Relaxed structures: Pm-3m Ni3Ge(111) on Fm-3m Au(111)

1 cell of Ni3Ge(111) on 3 of Au(111), with [1-10] along [1-21]; the film is strained by +1.1% and +1.1% in the plane and −0.6% along its normal. The learned potential PET-MAD placed the film on the substrate, for up to three pairs of terminations. DFT then relaxed up to 6 Å on each side of the interface, with the rest of the substrate held and the rest of the film rigid, and the same atoms of each slab alone.

The interface (15 Au, 6 Ge and 18 Ni atoms), relaxed in r2SCAN+rVV10:
39
Lattice="0 5.0357 0 -4.361 -2.5178 0 0 0 35.84" pbc="T T F"
Au -4.359 -0.842 6.916
Au -2.906 1.676 6.916
Au -1.452 4.194 6.916
Au -2.907 -0.004 9.344
Au -1.454 2.514 9.344
Au 0 5.032 9.344
Au -2.907 -1.679 11.715
Au -1.454 0.839 11.715
Au 0 3.357 11.715
Au -4.353 -0.835 14.073
Au -2.885 1.654 14.072
Au -1.462 4.175 14.071
Au -4.356 2.495 16.361
Au -2.901 -0.023 16.522
Au -1.45 2.489 16.501
Ni -4.354 -0.039 18.767
Ni -2.163 1.218 18.77
Ni -2.173 3.733 18.767
Ge -4.349 2.471 18.901
Ge -2.891 -0.036 20.776
Ni -0.714 1.237 20.813
Ni -2.875 2.478 20.812
Ni -0.722 3.728 20.819
Ni -3.611 -1.296 22.816
Ni -1.438 -0.033 22.817
Ni -3.615 1.217 22.817
Ge -1.435 2.479 22.848
Ni -4.341 -0.037 24.846
Ni -2.161 1.226 24.844
Ge -4.337 2.484 24.838
Ni -2.155 3.744 24.843
Ni -0.713 1.232 26.849
Ni -2.881 2.489 26.845
Ni -0.708 3.736 26.848
Ge -2.881 -0.034 26.854
Ni -3.606 -1.285 28.819
Ni -1.43 -0.033 28.823
Ni -3.606 1.22 28.816
Ge -1.432 2.485 28.922

The strained slab of Pm-3m Ni3Ge(111) alone (6 Ge and 18 Ni atoms), relaxed in r2SCAN+rVV10:
24
Lattice="0 5.0357 0 -4.361 -2.5178 0 0 0 24" pbc="T T F"
Ge -4.345 2.464 6.89
Ni -4.345 -0.055 6.999
Ni -2.168 1.2 7.006
Ni -2.165 3.723 6.999
Ge -2.889 -0.051 8.969
Ni -0.707 1.207 8.977
Ni -2.891 2.468 8.977
Ni -0.707 3.729 8.975
Ni -3.615 -1.309 10.987
Ni -1.438 -0.049 10.987
Ni -3.615 1.206 10.987
Ge -1.434 2.468 10.991
Ni -4.342 -0.051 13.009
Ni -2.162 1.212 13.007
Ge -4.339 2.47 13.001
Ni -2.157 3.729 13.006
Ge -2.882 -0.049 15.017
Ni -0.715 1.218 15.012
Ni -2.882 2.475 15.008
Ni -0.709 3.721 15.011
Ni -3.607 -1.3 16.982
Ni -1.431 -0.047 16.986
Ni -3.607 1.206 16.98
Ge -1.434 2.471 17.085
